Relaxed structures: P4/mmm TaRu(111) on P21/c HfO2(111)

3 cells of TaRu(111) on 1 of HfO2(111), with [1-21] along [1-10]; the film is strained by −1.1% and −4.8% in the plane and +3.9% along its normal. The learned potential PET-MAD placed the film on the substrate, for up to three pairs of terminations. DFT then relaxed up to 6 Å on each side of the interface, with the rest of the substrate held and the rest of the film rigid, and the same atoms of each slab alone.

The interface (28 Hf, 56 O, 21 Ru and 21 Ta atoms), relaxed in r2SCAN+rVV10:
126
Lattice="7.2577 0 0 -3.0792 6.7073 0 0 0 46.08" pbc="T T F"
O 6.05 1.411 6.731
O 3.15 2.099 6.99
O -2.011 6.27 7.042
O 1.466 5.434 7.246
Hf 2.819 0.131 7.74
Hf 3.311 6.417 7.671
Hf 5.031 2.633 7.921
Hf 1.735 3.395 8.003
O 3.644 4.27 8.327
O -0.323 3.401 8.376
O 4.726 0.867 8.854
O 1.789 1.541 8.981
O -0.544 5.865 9.51
O 3.813 6.518 9.708
O 1.659 4.09 9.931
O 5.049 3.1 10.128
Hf -0.353 4.079 10.446
Hf 3.553 4.56 10.567
Hf 1.497 0.549 10.724
Hf 5.364 1.019 10.841
O -0.002 1.998 11.165
O 3.383 0.969 11.358
O -1.891 5.281 11.568
O 2.544 5.975 11.824
O 3.06 3.529 12.278
O 0.246 4.245 12.538
O 5.3 1.898 12.767
O 1.431 0.823 12.947
Hf 3.329 1.791 13.309
Hf -0.057 2.284 13.393
Hf 2.095 4.954 13.541
Hf -1.291 5.447 13.626
O 0.607 6.415 13.988
O 3.996 5.34 14.167
O 1.792 2.993 14.397
O -1.022 3.709 14.656
O -0.514 1.234 15.089
O 3.93 1.95 15.348
O -1.353 6.31 15.578
O 2.035 5.235 15.757
Hf 3.934 6.203 16.119
Hf 0.547 6.696 16.204
Hf 5.778 2.659 16.352
Hf 2.392 3.152 16.436
O 4.29 4.12 16.798
O 0.421 3.045 16.978
O 5.475 0.698 17.207
O 2.662 1.414 17.466
O 0.09 5.646 17.9
O -2.724 6.363 18.159
O 2.33 4.016 18.388
O 5.719 2.941 18.568
Hf 0.359 3.908 18.93
Hf 4.231 4.401 19.014
Hf 2.204 0.365 19.163
Hf 6.075 0.858 19.247
O 0.716 1.826 19.609
O 4.105 0.751 19.789
O -1.178 5.11 20.018
O 3.266 5.827 20.277
O 3.809 3.371 20.737
O 0.959 4.053 20.979
O 6.03 1.644 21.231
O 2.154 0.669 21.402
Hf 4.046 1.622 21.749
Hf 0.649 2.104 21.859
Hf 2.799 4.815 21.972
Hf -0.6 5.259 22.067
O 1.257 6.231 22.413
O 4.669 5.338 22.576
O 2.53 2.877 22.863
O -0.427 3.488 23.023
O 0.398 1.185 23.682
O 4.676 1.673 23.773
O -0.609 5.931 24.117
O 2.692 5.17 24.169
Hf -2.6 6.013 24.586
Hf 1.208 6.586 24.633
Hf -0.832 2.538 24.803
Hf 2.936 3.153 24.918
O 4.862 3.926 24.902
O 0.918 3.5 25.462
O 6.208 0.531 25.61
O 2.984 1.252 25.639
Ru 4.755 4.083 27.079
Ta 0.482 3.911 27.391
Ta 3.467 6.66 27.506
Ta 3.084 1.347 27.597
Ru 0.872 1.723 28.641
Ru 1.259 6.155 28.569
Ta 5.538 2.387 28.944
Ta 2.942 4.009 28.942
Ta -1.484 5.593 28.902
Ru 3.298 1.643 30.328
Ru 0.034 4.014 30.297
Ru 3.671 6.351 30.304
Ta 0.898 1.706 31.175
Ta 4.722 3.967 31.195
Ta 1.264 6.168 31.163
Ru 5.736 1.748 32.099
Ru 2.33 3.958 32.095
Ru -1.151 6.186 32.105
Ta 3.305 1.679 33.05
Ta -0.141 3.915 33.05
Ta 3.672 6.15 33.05
Ru 0.839 1.604 33.992
Ru 4.651 3.839 33.992
Ru 1.205 6.075 33.992
Ta 5.622 1.516 34.908
Ta 2.177 3.751 34.908
Ta -1.269 5.987 34.908
Ru 3.153 1.432 35.886
Ru -0.293 3.667 35.886
Ru 3.52 5.903 35.886
Ta 0.724 1.409 36.838
Ta 4.536 3.645 36.838
Ta 1.091 5.881 36.838
Ru 5.512 1.335 37.627
Ru 2.067 3.57 37.627
Ru -1.379 5.806 37.627
Ta 3.118 1.349 38.734
Ta -0.328 3.585 38.734
Ta 3.484 5.82 38.734
Ru 0.621 1.239 39.315
Ru 4.433 3.475 39.315
Ru 0.987 5.711 39.315

The strained slab of P4/mmm TaRu(111) alone (21 Ru and 21 Ta atoms), relaxed in r2SCAN+rVV10:
42
Lattice="7.2577 0 0 -3.0792 6.7073 0 0 0 25.6" pbc="T T F"
Ta 3.396 2.005 6.911
Ta 3.979 6.34 6.916
Ta 0.074 4.201 7.018
Ru 1.55 6.572 7.613
Ru 1.084 1.883 7.821
Ru 4.847 4.147 7.817
Ta 5.91 1.922 8.488
Ta 2.302 4.273 8.593
Ta -0.804 6.289 8.597
Ru 3.499 1.957 9.483
Ru 3.883 6.421 9.477
Ru -0.101 3.912 9.733
Ta 1.081 1.649 10.513
Ta 4.638 4.055 10.506
Ta 1.364 6.269 10.493
Ru 5.801 1.751 11.347
Ru 2.258 3.835 11.531
Ru -1.168 6.061 11.525
Ta 3.275 1.562 12.416
Ta -0.17 3.798 12.416
Ta 3.642 6.034 12.416
Ru 0.809 1.487 13.358
Ru 4.621 3.723 13.358
Ru 1.176 5.958 13.358
Ta 5.592 1.399 14.274
Ta 2.147 3.635 14.274
Ta -1.299 5.87 14.274
Ru 3.123 1.315 15.253
Ru -0.322 3.55 15.253
Ru 3.49 5.786 15.253
Ta 0.694 1.292 16.204
Ta 4.506 3.528 16.204
Ta 1.061 5.764 16.204
Ru 5.482 1.218 16.994
Ru 2.037 3.453 16.994
Ru -1.409 5.689 16.994
Ta 3.088 1.232 18.101
Ta -0.358 3.468 18.101
Ta 3.454 5.704 18.101
Ru 0.591 1.122 18.681
Ru 4.403 3.358 18.681
Ru 0.957 5.594 18.681

The interface (28 Hf, 56 O, 21 Ru and 21 Ta atoms), relaxed in r2SCAN+rVV10:
126
Lattice="7.2577 0 0 -3.0792 6.7073 0 0 0 46.08" pbc="T T F"
O 6.05 1.411 6.936
O 3.15 2.099 7.196
O -2.011 6.27 7.248
O 1.466 5.434 7.451
Hf 2.819 0.131 7.945
Hf 3.311 6.417 7.877
Hf 5.031 2.633 8.127
Hf 1.735 3.395 8.208
O 3.644 4.27 8.533
O -0.323 3.401 8.581
O 4.726 0.867 9.06
O 1.789 1.541 9.187
O -0.544 5.865 9.716
O 3.813 6.518 9.913
O 1.659 4.09 10.137
O 5.049 3.1 10.333
Hf -0.353 4.079 10.652
Hf 3.553 4.56 10.773
Hf 1.497 0.549 10.929
Hf 5.364 1.019 11.047
O -0.002 1.998 11.371
O 3.383 0.969 11.564
O -1.891 5.281 11.774
O 2.544 5.975 12.03
O 3.06 3.529 12.484
O 0.246 4.245 12.743
O 5.3 1.898 12.973
O 1.431 0.823 13.152
Hf 3.329 1.791 13.514
Hf -0.057 2.284 13.599
Hf 2.095 4.954 13.747
Hf -1.291 5.447 13.832
O 0.607 6.415 14.193
O 3.996 5.34 14.373
O 1.792 2.993 14.602
O -1.022 3.709 14.861
O -0.514 1.234 15.295
O 3.93 1.95 15.554
O -1.353 6.31 15.783
O 2.035 5.235 15.963
Hf 3.934 6.203 16.325
Hf 0.547 6.696 16.409
Hf 5.778 2.659 16.558
Hf 2.392 3.152 16.642
O 4.29 4.12 17.004
O 0.421 3.045 17.184
O 5.475 0.698 17.413
O 2.662 1.414 17.672
O 0.09 5.646 18.106
O -2.724 6.363 18.365
O 2.33 4.016 18.594
O 5.719 2.941 18.774
Hf 0.359 3.908 19.136
Hf 4.231 4.401 19.22
Hf 2.204 0.365 19.368
Hf 6.075 0.858 19.453
O 0.716 1.826 19.815
O 4.105 0.751 19.994
O -1.178 5.11 20.224
O 3.266 5.827 20.483
O 3.766 3.354 20.915
O 0.944 4.055 21.188
O 6.015 1.712 21.423
O 2.139 0.644 21.597
Hf 4.034 1.615 21.931
Hf 0.646 2.094 22.064
Hf 2.795 4.785 22.162
Hf -0.624 5.259 22.301
O 1.288 6.239 22.614
O 4.679 5.2 22.818
O 2.52 2.814 23.05
O -0.264 3.537 23.344
O 0.296 1.074 23.792
O 4.635 1.768 23.955
O 2.686 5.029 24.347
O -0.658 6.088 24.313
Hf 1.241 6.527 24.771
Hf -2.653 6.022 24.882
Hf -0.749 2.464 25.035
Hf 3.16 3.058 25.011
O 4.982 3.962 25.253
O 6.074 0.488 25.724
O 1.214 2.82 25.827
O 3.451 1.275 26.073
Ru 1.764 1.246 27.33
Ru -1.605 3.648 27.357
Ru 2.39 5.865 27.378
Ta 0.901 3.754 27.669
Ta 4.359 1.495 27.911
Ta -2.488 5.97 28.116
Ru -0.528 1.488 29.077
Ru 3.241 3.662 29.057
Ru -0.115 5.941 29.074
Ta 1.917 1.552 29.868
Ta -1.511 3.722 29.93
Ta 2.282 5.958 29.919
Ru 4.316 1.479 30.802
Ru 0.89 3.75 30.833
Ru -2.535 6.006 30.866
Ta -0.477 1.586 31.826
Ta 3.35 3.789 31.821
Ta -0.095 6.051 31.825
Ru 1.998 1.658 32.736
Ru -1.448 3.894 32.736
Ru 2.364 6.13 32.736
Ta 4.464 1.734 33.678
Ta 1.018 3.97 33.678
Ta -2.427 6.205 33.678
Ru -0.309 1.835 34.654
Ru 3.503 4.071 34.654
Ru 0.057 6.307 34.654
Ta 2.146 1.891 35.556
Ta -1.3 4.127 35.556
Ta 2.512 6.363 35.556
Ru 4.627 1.99 36.498
Ru 1.181 4.226 36.498
Ru -2.265 6.462 36.498
Ta -0.194 2.01 37.56
Ta 3.618 4.246 37.56
Ta 0.173 6.482 37.56
Ru 2.239 2.027 38.309
Ru -1.207 4.263 38.309
Ru 2.605 6.499 38.309
Ta 4.644 1.991 39.163
Ta 1.199 4.226 39.163
Ta -2.247 6.462 39.163

The strained slab of P4/mmm TaRu(111) alone (21 Ru and 21 Ta atoms), relaxed in r2SCAN+rVV10:
42
Lattice="7.2577 0 0 -3.0792 6.7073 0 0 0 25.6" pbc="T T F"
Ru 5.535 3.647 6.949
Ru 1.736 1.399 6.952
Ru 2.094 5.874 6.958
Ta 4.243 1.528 7.56
Ta 0.787 3.746 7.561
Ta -2.664 6.001 7.564
Ru -0.627 1.495 8.588
Ru 3.176 3.717 8.583
Ru -0.269 5.946 8.574
Ta 1.839 1.532 9.44
Ta -1.631 3.784 9.441
Ta 2.184 6.017 9.444
Ru 0.785 3.755 10.348
Ru 4.254 1.558 10.384
Ru -2.652 6.014 10.366
Ta -0.534 1.628 11.376
Ta 3.252 3.874 11.376
Ta -0.174 6.09 11.375
Ru 1.933 1.732 12.288
Ru -1.512 3.968 12.288
Ru 2.3 6.204 12.288
Ta 4.399 1.807 13.23
Ta 0.954 4.043 13.23
Ta -2.492 6.279 13.23
Ru -0.373 1.908 14.205
Ru 3.439 4.144 14.205
Ru -0.007 6.38 14.205
Ta 2.081 1.965 15.107
Ta -1.364 4.201 15.107
Ta 2.448 6.436 15.107
Ru 4.562 2.064 16.049
Ru 1.117 4.299 16.049
Ru -2.329 6.535 16.049
Ta -0.258 2.084 17.111
Ta 3.554 4.319 17.111
Ta 0.108 6.555 17.111
Ru 2.174 2.101 17.86
Ru -1.271 4.336 17.86
Ru 2.541 6.572 17.86
Ta 4.58 2.064 18.715
Ta 1.134 4.3 18.715
Ta -2.312 6.536 18.715
